Relaxed point defects in TeZn3I4 (I-4m2)

Each is one defect in a periodic cell, named by the atoms that it adds and removes. Nearby atoms may have rearranged, and its site needn't be the most stable one. Unless it was free, the lattice is the bulk crystal's, which may come from another functional.

One interstitial Te atom (I36Te10Zn27, charge -1, atomic moments summing to 0.6 μB), relaxed in r2SCAN+rVV10:
73
Lattice="12.5878 0 0 0 12.5878 0 6.2939 6.2939 15.5237" pbc="T T T"
Te 4.176 4.225 0.024
Te 8.405 4.254 0.024
Te 4.161 12.561 0.011
Te 4.368 8.394 0.09
Te 8.387 12.48 0.051
Zn 12.576 6.302 1.39
Zn 8.664 6.494 1.363
Zn 8.628 10.233 1.424
Zn 12.58 10.472 1.405
Zn 4.229 2.091 1.514
Zn 8.44 2.08 1.487
Zn 12.619 2.093 1.493
Zn 4.17 6.282 1.673
Zn 4.176 10.511 1.667
Te 7.189 8.315 2.336
I 2.117 2.104 3.117
I 6.355 2.13 3.084
I 10.532 2.093 3.108
I 10.62 6.214 3.099
I 1.945 6.348 3.084
I 1.955 10.456 3.091
I 10.61 10.558 3.112
I 5.723 11.05 3.621
I 5.679 5.808 3.695
I 8.428 8.385 6.142
I 8.378 4.171 6.21
I 12.59 4.173 6.242
I 12.615 8.394 6.191
I 8.367 12.595 6.21
I 12.588 12.604 6.236
I 4.197 8.408 6.275
I 4.093 4.093 6.484
I 4.095 12.684 6.465
Zn 8.417 6.31 7.747
Zn 12.608 6.308 7.786
Zn 8.415 10.454 7.75
Zn 12.616 10.476 7.79
Zn 8.378 14.676 7.812
Zn 4.197 6.326 7.861
Zn 4.191 10.477 7.872
Zn 12.595 14.679 7.853
Zn 4.119 14.674 8.135
I 6.356 6.329 9.367
I 10.501 6.3 9.356
I 14.657 6.325 9.424
I 6.354 10.463 9.373
I 10.502 10.478 9.352
I 14.656 10.465 9.438
I 10.47 14.681 9.4
I 6.362 14.687 9.505
I 14.553 14.681 9.611
I 16.921 16.939 12.141
I 16.916 12.451 12.151
I 8.413 8.397 12.326
I 16.727 8.382 12.35
I 8.476 12.601 12.37
I 12.562 12.556 12.373
I 8.476 16.78 12.364
I 12.565 16.82 12.369
I 12.587 8.389 12.46
Zn 17.182 14.702 13.484
Zn 8.411 6.304 13.931
Zn 8.43 10.487 13.936
Zn 16.744 10.49 13.934
Zn 12.577 6.266 14.039
Zn 16.724 6.283 13.952
Zn 12.581 10.518 14.033
Zn 8.637 14.696 14.012
Zn 12.714 14.691 13.962
Te 15.094 14.687 14.971
Te 6.282 6.308 15.434
Te 6.294 10.465 15.427
Te 6.4 14.686 15.354

One interstitial Zn atom (I36Te9Zn28, charge +2), relaxed in r2SCAN+rVV10:
73
Lattice="12.5878 0 0 0 12.5878 0 6.2939 6.2939 15.5237" pbc="T T T"
Te 4.195 0.007 0.021
Te 8.392 0.019 0.011
Te 12.583 0.015 0.015
Te 4.194 4.192 0.022
Te 8.396 4.181 0.013
Te 12.585 4.176 0.017
Te 4.196 8.396 0.013
Zn 4.192 6.293 1.539
Zn 8.23 6.291 1.482
Zn 12.764 6.289 1.474
Zn 4.191 10.495 1.541
Zn 8.222 10.495 1.476
Zn 12.755 10.493 1.484
Zn 4.195 2.097 1.567
Zn 8.371 2.098 1.575
Zn 12.613 2.095 1.58
I 2.107 2.106 3.174
I 6.29 2.101 3.167
I 10.49 2.093 3.158
I 10.495 6.22 3.151
I 2.119 6.297 3.187
I 6.273 6.29 3.182
I 2.119 10.496 3.189
I 6.273 10.496 3.182
I 10.489 10.558 3.15
Zn 10.483 8.388 4.659
I 8.396 4.162 6.128
I 12.591 4.166 6.127
I 8.389 12.608 6.119
I 12.591 12.613 6.124
I 4.205 4.183 6.16
I 4.193 8.389 6.153
I 8.313 8.388 6.172
I 12.657 8.388 6.171
I 4.193 12.594 6.157
Zn 4.194 6.271 7.719
Zn 4.195 10.509 7.72
Zn 8.388 6.103 7.812
Zn 12.59 6.106 7.814
Zn 8.387 10.665 7.805
Zn 12.589 10.668 7.807
Zn 4.196 14.682 7.757
Zn 8.386 14.673 7.765
Zn 12.59 14.682 7.768
I 6.292 6.314 9.319
I 10.487 6.325 9.328
I 14.687 6.324 9.319
I 6.295 10.459 9.317
I 10.486 10.451 9.323
I 14.684 10.461 9.316
I 6.299 14.686 9.333
I 10.488 14.683 9.33
I 14.681 14.681 9.333
I 8.381 8.394 12.396
I 12.601 8.398 12.395
I 16.789 8.395 12.398
I 8.389 12.586 12.388
I 12.592 12.59 12.389
I 16.787 12.586 12.376
I 8.387 16.795 12.389
I 12.592 16.791 12.388
I 16.784 16.786 12.379
Zn 8.399 6.297 13.99
Zn 12.574 6.298 13.985
Zn 16.782 6.285 13.979
Zn 8.401 10.495 13.987
Zn 12.576 10.499 13.987
Zn 16.785 10.505 13.979
Zn 8.409 14.691 13.965
Zn 12.573 14.691 13.969
Zn 16.788 14.686 13.95
Te 6.293 14.687 15.522
Te 14.694 14.686 15.522

One interstitial Zn atom (I36Te9Zn28, charge +1, atomic moments summing to 0.6 μB), relaxed in r2SCAN+rVV10:
73
Lattice="12.5878 0 0 0 12.5878 0 6.2939 6.2939 15.5237" pbc="T T T"
Te 4.192 8.401 0
Zn 4.194 2.107 1.542
Zn 8.376 2.105 1.539
Zn 12.602 2.102 1.543
Zn 4.191 6.296 1.527
Zn 8.281 6.268 1.456
Zn 12.693 6.268 1.465
Zn 4.187 10.503 1.532
Zn 8.275 10.529 1.452
Zn 12.693 10.522 1.461
I 10.485 6.042 3.008
I 10.48 10.744 2.993
I 2.098 2.1 3.147
I 6.293 2.101 3.145
I 10.489 2.098 3.128
I 6.287 6.296 3.143
I 6.284 10.495 3.146
I 2.101 6.3 3.15
I 2.097 10.499 3.154
Zn 10.523 8.396 4.635
I 4.2 4.197 6.171
I 8.393 4.187 6.172
I 12.589 4.187 6.175
I 4.204 8.388 6.226
I 4.192 12.573 6.173
I 8.394 12.575 6.169
I 12.591 12.57 6.183
I 8.199 8.377 6.341
I 12.819 8.384 6.366
Zn 4.19 14.68 7.746
Zn 4.196 6.262 7.782
Zn 4.201 10.51 7.787
Zn 8.383 14.674 7.762
Zn 12.582 14.674 7.767
Zn 8.366 6.159 7.866
Zn 12.625 6.162 7.874
Zn 8.366 10.597 7.861
Zn 12.62 10.601 7.885
I 6.288 14.68 9.33
I 10.482 14.674 9.337
I 14.684 14.668 9.333
I 6.268 6.259 9.403
I 10.494 6.282 9.379
I 14.721 6.258 9.415
I 6.273 10.506 9.407
I 10.486 10.467 9.385
I 14.723 10.509 9.414
I 8.403 8.396 12.344
I 12.568 8.397 12.336
I 16.788 8.398 12.369
I 8.396 12.604 12.368
I 12.582 12.601 12.369
I 16.788 12.603 12.375
I 8.394 16.784 12.369
I 12.582 16.782 12.374
I 16.782 16.778 12.374
Zn 8.408 6.308 13.945
Zn 12.561 6.315 13.94
Zn 8.409 10.489 13.939
Zn 12.564 10.483 13.936
Zn 16.788 6.296 13.955
Zn 16.788 10.501 13.958
Zn 8.397 14.695 13.967
Zn 12.577 14.691 13.968
Zn 16.783 14.692 13.963
Te 6.31 6.327 15.484
Te 10.485 6.307 15.516
Te 14.67 6.333 15.472
Te 6.312 10.465 15.484
Te 10.487 10.492 15.511
Te 14.67 10.464 15.475
Te 6.29 14.689 15.516
Te 14.686 14.692 15.514

I in place of one Zn atom (I37Te9Zn26, charge +1), relaxed in r2SCAN+rVV10:
72
Lattice="12.5878 0 0 0 12.5878 0 6.2939 6.2939 15.5237" pbc="T T T"
Te 8.43 0.034 0.034
Te 8.42 4.169 0.033
Te 4.233 0.051 0.06
Te 4.227 4.15 0.058
I 11.937 2.092 1.068
Zn 4.197 6.294 1.532
Zn 8.38 6.302 1.533
Zn 4.2 10.495 1.535
Zn 8.38 10.489 1.53
Zn 12.596 6.355 1.593
Zn 12.599 10.414 1.594
Zn 4.051 2.102 1.722
Zn 8.281 2.102 1.658
I 2.092 6.285 3.126
I 6.296 6.294 3.131
I 10.503 6.274 3.126
I 2.095 10.508 3.127
I 6.3 10.489 3.133
I 10.502 10.533 3.121
I 6.227 2.095 3.206
I 2.215 2.101 3.415
I 10.148 2.124 3.54
I 4.2 4.232 6.205
I 8.346 4.222 6.226
I 12.582 4.21 6.176
I 4.208 8.393 6.196
I 8.399 8.389 6.174
I 12.594 8.39 6.178
I 4.201 12.549 6.207
I 8.344 12.55 6.211
I 12.58 12.573 6.176
Zn 4.169 14.685 7.731
Zn 12.566 14.685 7.735
Zn 4.199 6.303 7.786
Zn 8.398 6.322 7.795
Zn 12.593 6.295 7.765
Zn 4.202 10.483 7.791
Zn 8.392 10.457 7.79
Zn 12.596 10.489 7.761
Zn 8.381 14.673 7.767
I 6.273 14.684 9.33
I 10.479 14.683 9.344
I 14.653 14.682 9.319
I 6.301 6.295 9.372
I 10.501 6.287 9.362
I 14.679 6.297 9.36
I 6.301 10.478 9.378
I 10.499 10.488 9.351
I 14.68 10.481 9.358
I 8.409 8.391 12.306
I 16.809 8.392 12.339
I 8.351 12.6 12.339
I 16.677 12.637 12.259
I 16.68 16.734 12.254
I 8.352 16.77 12.341
I 12.614 8.393 12.392
I 12.535 12.568 12.408
I 12.538 16.813 12.406
Zn 16.649 6.229 13.819
Zn 16.637 10.553 13.818
Zn 8.644 6.312 13.859
Zn 8.638 10.472 13.858
Zn 16.718 14.689 13.906
Zn 12.616 6.319 14.012
Zn 12.609 10.471 14.01
Zn 8.443 14.685 13.961
Zn 12.584 14.692 13.959
Te 6.327 10.768 15.191
Te 6.337 18.591 15.191
Te 6.271 14.681 15.439
Te 10.495 14.688 15.521
Te 14.68 14.689 15.51

I in place of one Zn atom (I37Te9Zn26, charge -1), relaxed in r2SCAN+rVV10:
72
Lattice="12.5878 0 0 0 12.5878 0 6.2939 6.2939 15.5237" pbc="T T T"
Te 12.582 0.01 0.009
Te 12.574 4.197 0.018
Zn 4.213 2.095 1.495
Zn 8.366 2.095 1.504
Zn 4.208 6.307 1.477
Zn 8.343 6.307 1.472
Zn 12.567 6.323 1.52
Zn 4.216 10.479 1.478
Zn 8.353 10.48 1.478
Zn 12.579 10.478 1.513
Zn 12.584 2.1 1.562
I 2.138 2.103 3.095
I 6.286 2.095 3.125
I 10.443 2.097 3.1
I 2.116 6.344 3.071
I 6.277 6.295 3.112
I 10.43 6.339 3.069
I 2.122 10.462 3.069
I 6.283 10.485 3.113
I 10.444 10.455 3.068
I 12.572 4.912 5.967
I 12.589 11.833 5.988
I 4.122 4.17 6.236
I 8.423 4.164 6.233
I 4.119 8.399 6.23
I 8.388 8.388 6.231
I 8.434 12.604 6.233
I 12.598 14.666 6.232
I 4.13 12.624 6.252
I 12.541 8.376 6.388
Zn 4.134 6.262 7.783
Zn 8.375 6.254 7.786
Zn 4.145 10.526 7.791
Zn 8.384 10.52 7.788
Zn 8.512 14.678 7.949
Zn 4.075 14.702 7.967
Zn 12.547 6.359 8.089
Zn 12.555 10.37 8.106
I 6.254 6.299 9.354
I 6.266 10.486 9.359
I 6.3 14.692 9.369
I 10.385 6.285 9.504
I 14.714 6.296 9.501
I 10.389 10.477 9.512
I 14.725 10.488 9.51
I 10.438 14.681 9.549
I 14.75 14.693 9.583
I 12.568 8.394 12.348
I 12.571 12.574 12.31
I 12.571 16.795 12.313
I 8.349 8.396 12.398
I 16.792 8.397 12.395
I 8.364 12.571 12.363
I 16.781 12.57 12.369
I 8.363 16.8 12.362
I 16.779 16.809 12.372
Zn 12.581 6.274 13.919
Zn 12.573 10.513 13.922
Zn 8.373 14.684 13.924
Zn 12.571 14.681 13.874
Zn 16.763 14.687 13.924
Zn 8.37 6.278 13.97
Zn 16.791 6.288 13.978
Zn 8.362 10.511 13.979
Zn 16.785 10.507 13.98
Te 10.493 14.687 15.444
Te 14.645 14.689 15.445
Te 10.497 6.293 15.478
Te 14.664 6.296 15.481
Te 10.491 10.49 15.483
Te 14.657 10.485 15.483
Te 6.276 14.691 15.473

I in place of one Zn atom (I37Te9Zn26, charge -3), relaxed in r2SCAN+rVV10:
72
Lattice="12.5878 0 0 0 12.5878 0 6.2939 6.2939 15.5237" pbc="T T T"
Te 12.586 4.302 0.009
Te 12.584 8.668 0.101
Te 12.582 12.628 0.228
Zn 8.389 6.346 1.429
Zn 4.184 6.352 1.43
Zn 12.576 6.489 1.447
Zn 4.292 10.434 1.383
Zn 8.302 10.432 1.379
Zn 4.259 2.179 1.461
Zn 8.333 2.18 1.461
Zn 12.587 2.247 1.594
Zn 12.589 11.354 2.512
I 2.118 6.231 3.043
I 10.452 6.227 3.045
I 6.288 6.334 3.047
I 2.342 10.126 3.028
I 10.244 10.132 3.036
I 6.295 2.136 3.127
I 10.37 2.248 3.062
I 2.217 2.26 3.058
I 6.297 10.501 3.071
I 12.6 12.456 4.752
I 12.605 4.403 6.018
I 4.211 4.118 6.199
I 8.403 4.119 6.202
I 4.214 8.334 6.202
I 8.391 8.336 6.205
I 12.594 8.714 6.314
I 3.995 12.547 6.296
I 8.592 12.553 6.311
Zn 12.61 6.375 7.567
Zn 4.182 6.203 7.767
Zn 8.442 6.205 7.768
Zn 4.139 10.427 7.821
Zn 8.458 10.427 7.828
Zn 4.072 14.652 7.937
I 12.555 13.051 8.028
Zn 8.52 14.664 7.951
Zn 12.584 10.583 8.152
I 6.31 6.216 9.341
I 10.55 6.33 9.289
I 14.663 6.333 9.292
I 6.292 10.432 9.34
I 6.292 14.586 9.324
I 10.315 10.237 9.625
I 14.854 10.25 9.61
I 10.145 15.031 9.818
I 15.021 15.022 9.79
I 12.585 12.568 12.113
I 12.583 8.376 12.31
I 12.593 16.836 12.281
I 8.356 12.597 12.362
I 16.81 12.597 12.358
I 8.318 8.358 12.472
I 16.838 8.356 12.466
I 8.327 16.885 12.465
I 16.834 16.884 12.465
Zn 12.591 14.624 13.731
Zn 12.585 10.568 13.796
Zn 12.583 6.289 13.918
Zn 8.358 10.531 13.962
Zn 16.822 10.53 13.957
Zn 8.246 14.689 13.986
Zn 16.925 14.688 13.985
Zn 8.315 6.289 14.126
Zn 16.849 6.293 14.125
Te 10.525 14.671 15.317
Te 14.65 14.667 15.321
Te 10.533 10.535 15.403
Te 14.641 10.533 15.399
Te 10.52 6.327 15.505
Te 14.647 6.327 15.505

I in place of one Zn atom (I37Te9Zn26, charge -2, atomic moments summing to 0.7 μB), relaxed in r2SCAN+rVV10:
72
Lattice="12.5878 0 0 0 12.5878 0 6.2939 6.2939 15.5237" pbc="T T T"
Te 12.586 4.258 0.041
Te 12.574 8.601 0.146
Te 12.604 12.622 0.188
Zn 4.376 10.45 1.316
Zn 8.294 10.432 1.381
Zn 8.396 2.129 1.522
Zn 4.301 2.169 1.469
Zn 4.204 6.337 1.471
Zn 8.391 6.328 1.477
Zn 12.578 6.412 1.52
Zn 12.619 2.2 1.629
Zn 12.599 10.787 2.081
I 2.439 9.992 2.948
I 6.326 2.132 3.147
I 10.447 2.129 3.142
I 2.256 2.285 3.064
I 2.133 6.196 3.076
I 10.449 6.218 3.096
I 6.294 6.341 3.093
I 10.211 10.203 3.092
I 6.302 10.531 3.077
I 12.913 12.157 4.53
I 12.605 4.504 6.055
I 4.186 8.39 6.241
I 8.406 4.148 6.266
I 4.216 4.173 6.25
I 8.37 8.385 6.26
I 4.079 12.625 6.286
I 8.383 12.592 6.313
I 12.546 8.739 6.355
I 12.27 13.189 7.346
Zn 12.59 6.428 7.67
Zn 4.17 6.262 7.815
Zn 8.419 6.251 7.821
Zn 4.134 10.506 7.816
Zn 8.378 10.484 7.864
Zn 4.074 14.712 7.969
Zn 8.458 14.689 7.988
Zn 12.496 10.727 8.065
I 6.293 6.28 9.39
I 10.516 6.342 9.369
I 14.664 6.382 9.362
I 6.239 10.472 9.406
I 6.268 14.669 9.422
I 14.723 10.497 9.508
I 10.334 10.416 9.592
I 10.3 14.838 9.714
I 14.812 14.848 9.654
I 12.605 12.538 12.181
I 12.6 8.393 12.309
I 12.608 16.831 12.295
I 8.327 12.62 12.435
I 16.816 12.61 12.418
I 16.822 16.846 12.443
I 8.336 8.386 12.455
I 16.822 8.379 12.455
I 8.355 16.844 12.453
Zn 12.609 14.63 13.737
Zn 12.611 6.307 13.908
Zn 12.617 10.525 13.855
Zn 8.364 10.523 14.003
Zn 16.816 10.521 13.995
Zn 8.292 14.724 14.044
Zn 16.883 14.715 14.016
Zn 8.338 6.301 14.073
Zn 16.855 6.289 14.081
Te 10.565 14.644 15.333
Te 10.548 10.531 15.429
Te 14.64 14.649 15.362
Te 10.533 6.342 15.476
Te 14.674 6.318 15.5
Te 14.667 10.5 15.47

Te in place of one I atom (I35Te10Zn27, charge -1), relaxed in r2SCAN+rVV10:
72
Lattice="12.5878 0 0 0 12.5878 0 6.2939 6.2939 15.5237" pbc="T T T"
Te 12.586 4.194 0.007
Te 0.002 8.391 0.006
Te 4.203 12.588 0.024
Te 8.387 12.588 0.022
Te 12.588 12.588 0.012
Zn 4.194 2.125 1.532
Zn 8.385 2.124 1.531
Zn 4.197 6.293 1.509
Zn 8.398 6.293 1.508
Zn 12.58 6.293 1.546
Zn 4.194 10.465 1.534
Zn 8.386 10.466 1.534
Zn 12.584 10.483 1.547
Zn 12.581 2.103 1.55
I 2.096 2.101 3.148
I 2.101 6.295 3.133
I 6.298 6.292 3.133
I 10.484 6.291 3.147
I 2.094 10.487 3.15
I 10.489 10.491 3.149
I 6.292 2.094 3.152
I 10.484 2.093 3.152
I 6.292 10.488 3.155
I 4.209 4.195 6.173
I 8.397 4.2 6.17
I 12.589 4.186 6.209
I 4.197 8.387 6.171
I 8.393 8.383 6.174
I 12.592 8.398 6.207
I 4.201 12.583 6.178
I 8.398 12.586 6.178
I 12.588 12.585 6.204
Zn 4.196 6.293 7.758
Zn 8.404 6.291 7.762
Zn 12.592 6.293 7.782
Zn 4.19 10.479 7.763
Zn 8.409 10.482 7.758
Zn 12.592 10.496 7.804
Zn 4.193 14.685 7.76
Zn 8.405 14.694 7.757
Zn 12.592 14.677 7.803
I 6.299 6.294 9.34
I 6.301 10.483 9.336
I 6.3 14.687 9.335
I 10.489 6.29 9.356
I 14.701 6.287 9.353
I 10.476 10.488 9.356
I 14.706 10.484 9.358
I 10.474 14.685 9.351
I 14.71 14.675 9.353
Te 12.588 12.588 12.161
I 8.39 8.396 12.406
I 12.599 8.371 12.396
I 16.791 8.396 12.403
I 8.357 12.594 12.401
I 16.814 12.589 12.401
I 8.392 16.783 12.408
I 12.593 16.807 12.399
I 16.791 16.778 12.41
Zn 12.586 10.693 13.788
Zn 12.586 14.484 13.788
Zn 8.407 6.298 14.003
Zn 12.589 6.298 13.972
Zn 16.771 6.296 14
Zn 8.421 10.51 14.012
Zn 16.751 10.507 14.012
Zn 8.427 14.673 14.017
Zn 16.751 14.669 14.018
Te 10.539 10.49 15.502
Te 14.635 10.49 15.501
Te 10.544 14.686 15.506
Te 14.631 14.687 15.505

Te in place of one Zn atom (I36Te10Zn26, charge +2), loosely relaxed in r2SCAN+rVV10:
72
Lattice="12.5878 0 0 0 12.5878 0 6.2939 6.2939 15.5237" pbc="T T T"
Te 4.223 4.207 0.008
Te 8.37 4.212 0.012
Te 4.213 8.391 0.007
Te 8.376 8.399 0.013
Te 4.226 12.569 0.014
Te 8.364 12.575 0.007
Zn 4.341 2.097 1.496
Zn 8.26 2.098 1.495
Zn 4.215 6.314 1.57
Zn 8.372 6.321 1.572
Zn 12.582 6.364 1.624
Zn 12.582 10.413 1.627
Zn 4.212 10.462 1.577
Zn 8.377 10.476 1.575
Te 12.595 2.096 1.66
I 6.302 2.104 3.2
I 2.098 6.265 3.151
I 6.293 6.286 3.171
I 10.484 6.268 3.156
I 2.096 10.529 3.157
I 6.295 10.503 3.171
I 10.486 10.533 3.159
I 2.444 2.112 3.356
I 10.158 2.114 3.354
I 8.397 8.39 6.149
I 4.226 4.187 6.188
I 8.379 4.196 6.189
I 12.592 4.182 6.179
I 4.192 8.389 6.156
I 12.589 8.391 6.166
I 4.219 12.582 6.188
I 8.373 12.584 6.187
I 12.591 12.601 6.179
Zn 4.188 6.307 7.75
Zn 8.407 6.316 7.756
Zn 12.593 6.301 7.756
Zn 4.182 10.466 7.758
Zn 8.406 10.466 7.754
Zn 12.588 10.482 7.757
Zn 4.196 14.678 7.777
Zn 8.391 14.683 7.775
Zn 12.59 14.686 7.786
I 6.296 6.286 9.323
I 10.495 6.289 9.339
I 14.692 6.287 9.336
I 6.296 10.484 9.322
I 10.491 10.492 9.341
I 14.684 10.487 9.343
I 6.294 14.683 9.359
I 10.483 14.688 9.357
I 14.697 14.678 9.361
I 8.37 8.383 12.317
I 16.791 8.396 12.314
I 12.583 8.394 12.36
I 8.354 12.589 12.394
I 12.583 12.593 12.358
I 16.803 12.594 12.384
I 8.362 16.781 12.384
I 12.584 16.777 12.354
I 16.801 16.786 12.383
Zn 8.553 6.317 13.885
Zn 12.585 6.286 13.921
Zn 16.628 6.331 13.88
Zn 8.549 10.452 13.881
Zn 12.592 10.498 13.928
Zn 16.628 10.466 13.88
Zn 8.427 14.69 13.994
Zn 12.591 14.688 13.952
Zn 16.741 14.694 13.99
Te 6.293 10.579 15.399
Te 6.295 18.789 15.397
Te 6.288 14.685 15.507

Te in place of one Zn atom (I36Te10Zn26, charge +1, atomic moments summing to 0.6 μB), loosely relaxed in r2SCAN+rVV10:
72
Lattice="12.5878 0 0 0 12.5878 0 6.2939 6.2939 15.5237" pbc="T T T"
Te 4.15 0.031 0.044
Te 8.349 0.018 0.019
Te 8.344 4.18 0.024
Te 4.141 4.162 0.051
Te 13.003 2.089 1.34
Zn 4.184 6.302 1.546
Zn 8.374 6.305 1.544
Zn 12.561 10.44 1.55
Zn 4.183 10.481 1.538
Zn 8.369 10.487 1.546
Zn 8.448 2.097 1.601
Zn 12.558 6.345 1.554
Zn 4.267 2.093 1.666
I 2.055 6.258 3.121
I 6.279 6.288 3.142
I 10.483 6.284 3.134
I 2.059 10.53 3.118
I 6.271 10.484 3.142
I 10.483 10.518 3.127
I 6.384 2.093 3.2
I 10.388 2.115 3.306
I 2.479 2.099 3.593
I 8.4 4.209 6.209
I 12.6 4.204 6.208
I 4.193 8.391 6.198
I 8.393 8.394 6.189
I 12.594 8.398 6.188
I 8.399 12.575 6.209
I 12.596 12.583 6.201
I 4.257 4.229 6.257
I 4.254 12.55 6.263
Zn 4.201 6.324 7.813
Zn 8.402 6.307 7.782
Zn 12.591 6.309 7.78
Zn 4.205 10.452 7.817
Zn 8.398 10.48 7.785
Zn 12.588 10.486 7.78
Zn 4.204 14.686 7.796
Zn 8.403 14.688 7.772
Zn 12.592 14.686 7.776
I 6.311 6.297 9.371
I 10.499 6.292 9.363
I 14.679 6.296 9.371
I 6.311 10.476 9.38
I 10.496 10.481 9.364
I 14.679 10.49 9.367
I 6.311 14.689 9.363
I 10.499 14.691 9.354
I 14.686 14.688 9.363
I 8.374 8.391 12.335
I 16.745 8.395 12.29
I 8.417 12.606 12.311
I 16.762 12.602 12.319
I 8.421 16.758 12.304
I 16.772 16.762 12.324
I 12.552 8.396 12.386
I 12.573 12.567 12.402
I 12.591 16.804 12.397
Zn 16.559 6.301 13.835
Zn 16.557 10.482 13.842
Zn 8.485 6.267 13.866
Zn 8.477 10.51 13.877
Zn 8.416 14.685 13.93
Zn 16.726 14.682 13.947
Zn 12.535 6.313 13.994
Zn 12.525 10.476 14.001
Zn 12.572 14.686 13.965
Te 6.22 10.652 15.276
Te 6.224 18.71 15.26
Te 6.28 14.686 15.452
Te 10.475 14.683 15.515
Te 14.666 14.69 15.518

Zn in place of one I atom (I35Te9Zn28, charge +1), relaxed in r2SCAN+rVV10:
72
Lattice="12.5878 0 0 0 12.5878 0 6.2939 6.2939 15.5237" pbc="T T T"
Te 4.179 4.17 0.056
Te 4.176 8.412 0.054
Zn 8.394 2.088 1.52
Zn 12.59 2.093 1.509
Zn 12.591 6.294 1.524
Zn 8.392 10.494 1.519
Zn 12.592 10.489 1.512
Zn 4.203 2.032 1.598
Zn 4.192 6.292 1.592
Zn 8.389 6.292 1.558
Zn 4.201 10.554 1.592
I 2.082 2.096 3.134
I 6.316 2.099 3.141
I 10.496 2.1 3.105
I 2.08 6.291 3.146
I 10.499 6.281 3.124
I 2.085 10.494 3.138
I 6.315 10.499 3.14
I 10.493 10.477 3.103
I 6.301 6.3 3.15
I 4.217 4.193 6.187
I 8.415 4.193 6.191
I 12.598 4.192 6.166
I 4.21 8.406 6.186
I 8.412 8.403 6.191
I 12.595 8.39 6.166
I 4.225 12.592 6.189
I 8.421 12.592 6.193
I 12.605 12.589 6.167
Zn 12.599 6.293 7.748
Zn 12.62 10.49 7.742
Zn 12.624 14.686 7.746
Zn 4.208 6.302 7.76
Zn 8.401 6.298 7.765
Zn 4.21 10.5 7.776
Zn 8.409 10.5 7.776
Zn 4.218 14.688 7.775
Zn 8.408 14.688 7.775
I 6.304 6.295 9.347
I 10.507 6.293 9.346
I 14.691 6.29 9.339
I 6.316 10.496 9.362
I 10.535 10.49 9.356
I 14.688 10.491 9.355
I 6.319 14.683 9.366
I 10.533 14.683 9.353
I 14.697 14.671 9.355
I 16.767 8.384 12.335
I 16.757 12.581 12.328
I 8.393 16.782 12.339
I 16.769 16.783 12.333
I 8.395 8.387 12.35
I 12.566 8.437 12.358
I 8.696 12.584 12.414
I 12.564 16.74 12.362
Zn 11.595 12.583 12.987
Zn 16.783 6.29 13.929
Zn 16.781 10.476 13.913
Zn 16.786 14.691 13.908
Zn 8.38 6.287 13.95
Zn 12.589 6.296 13.953
Zn 8.396 10.4 14.007
Zn 8.395 14.773 14.002
Zn 12.58 10.39 14.069
Zn 12.577 14.777 14.065
Te 6.285 6.289 15.485
Te 10.487 6.295 15.492
Te 14.687 6.29 15.482
Te 6.276 10.497 15.483
Te 14.703 10.506 15.499
Te 6.277 14.676 15.48
Te 14.705 14.662 15.494

Zn in place of one I atom (I35Te9Zn28, charge +3), relaxed in r2SCAN+rVV10:
72
Lattice="12.5878 0 0 0 12.5878 0 6.2939 6.2939 15.5237" pbc="T T T"
Te 8.507 4.205 -0.001
Zn 12.574 2.076 1.529
Zn 12.623 6.302 1.513
Zn 12.568 10.526 1.528
Zn 8.488 2.078 1.56
Zn 8.418 6.307 1.568
Zn 8.482 10.524 1.559
Zn 4.263 6.29 1.703
Zn 4.207 1.779 1.77
Zn 4.2 10.791 1.759
I 2.087 2.133 3.146
I 6.346 2.145 3.13
I 2.115 6.301 3.123
I 10.54 6.31 3.099
I 6.34 10.45 3.131
I 2.082 10.468 3.147
I 10.535 2.102 3.162
I 6.358 6.302 3.174
I 10.529 10.519 3.161
I 8.447 4.18 6.137
I 12.624 4.184 6.136
I 8.442 8.385 6.135
I 12.621 8.382 6.129
I 8.425 12.581 6.14
I 12.636 12.582 6.142
I 4.234 4.177 6.165
I 4.231 8.387 6.158
I 4.243 12.576 6.16
Zn 4.236 6.285 7.732
Zn 8.425 6.28 7.706
Zn 12.643 6.284 7.703
Zn 4.229 10.481 7.748
Zn 8.44 10.483 7.72
Zn 12.638 10.482 7.714
Zn 8.438 14.674 7.723
Zn 12.638 14.676 7.721
Zn 4.227 14.667 7.751
I 6.341 6.282 9.301
I 10.536 6.284 9.286
I 14.718 6.283 9.309
I 6.348 10.473 9.317
I 10.542 10.483 9.314
I 14.71 10.478 9.321
I 6.347 14.677 9.32
I 10.541 14.671 9.316
I 14.712 14.66 9.328
I 8.455 8.351 12.234
I 8.452 16.835 12.241
I 12.612 8.367 12.264
I 16.815 8.384 12.287
I 8.385 12.591 12.277
I 16.753 12.591 12.297
I 12.599 16.815 12.26
I 16.803 16.809 12.293
Zn 16.826 10.471 13.83
Zn 16.817 14.715 13.827
Zn 8.34 6.305 13.893
Zn 12.679 6.296 13.916
Zn 16.806 6.308 13.891
Zn 8.257 10.208 13.949
Zn 8.259 14.984 13.962
Zn 10.069 12.583 14.149
Zn 12.709 9.862 14.283
Zn 12.703 15.312 14.271
Te 10.504 6.292 15.419
Te 6.302 6.301 15.473
Te 14.73 6.303 15.492
Te 10.486 10.438 15.511
Te 18.852 10.487 15.5
Te 10.49 14.73 15.506
Te 14.794 14.697 15.52
Te 18.845 14.704 15.496
